Crystal record: K2Li2SrP2 (R-3m)

K2Li2SrP2 was built from Na2Li2SrP2 (R-3m; itself a constructed crystal) by replacing Na by K.

r2SCAN: meta-GGA DFT (VASP), gave the structure
PBEsol: plane-wave DFT (VASP), relaxed for itself
MACE-MPA-0: machine-learned potential, relaxed for itself

Computing times, on virtual CPUs of a shared Intel Xeon server
Method | k-points | One run
r2SCAN (VASP) | 9×9×9 | 5.4 min on 4 CPUs
PBEsol (VASP) | 9×9×9 | 4.5 min on 1 CPU
rSCAN (VASP) | 9×9×9 | 12 min on 2 CPUs
HSE06 (VASP) | 8×8×8 | 26 min on 16 CPUs
MACE-MPA-0 | n/a | under 1 s on 1 CPU
One run is the wall time to compute the 7-atom cell from scratch, at fixed geometry with those k-points, plus any analysis of its bands, orbitals and charges, which differs between methods. HSE06 (VASP) takes its exact exchange from every second k-point along each axis.

An atom moved by 1.0 Å as the cell relaxed, so its bonds may not be those that it was built with. The cell's proportions changed by 38% as it relaxed. The formation energy's elemental references include orthorhombic P.

The crystal is trigonal (R-3m). Its primitive cell in extended XYZ format, in Å:
7
Lattice="4.5084 0 0 -2.2542 -3.9044 0 0 2.603 -11.7154" pbc="T T T"
Li 2.254 1.301 -9.851
Li 0 -2.603 -1.864
K 2.254 -1.301 -7.87
K 0 0 -3.846
P 2.254 -1.301 -1.901
P 0 0 -9.814
Sr 0 0 0

Formation energy (eV/atom): r2SCAN gives −0.733, PBEsol gives −0.611, MACE-MPA-0 gives −0.604
Volume per atom (Å³): r2SCAN gives 29.46, PBEsol gives 29.10, MACE-MPA-0 gives 30.61
Bulk modulus (GPa): MACE-MPA-0 gives 17

It has no band gap in r2SCAN. It has none in HSE06 either. Local-orbital PBEsol in the program SIESTA has no result, as it relaxes the crystal to another structure. rMS-RPBEl in the program VASP has no result, as its relaxation didn't settle in 14 steps.

At 0 K, MACE-MPA-0 finds no imaginary vibration in a supercell of 28 atoms.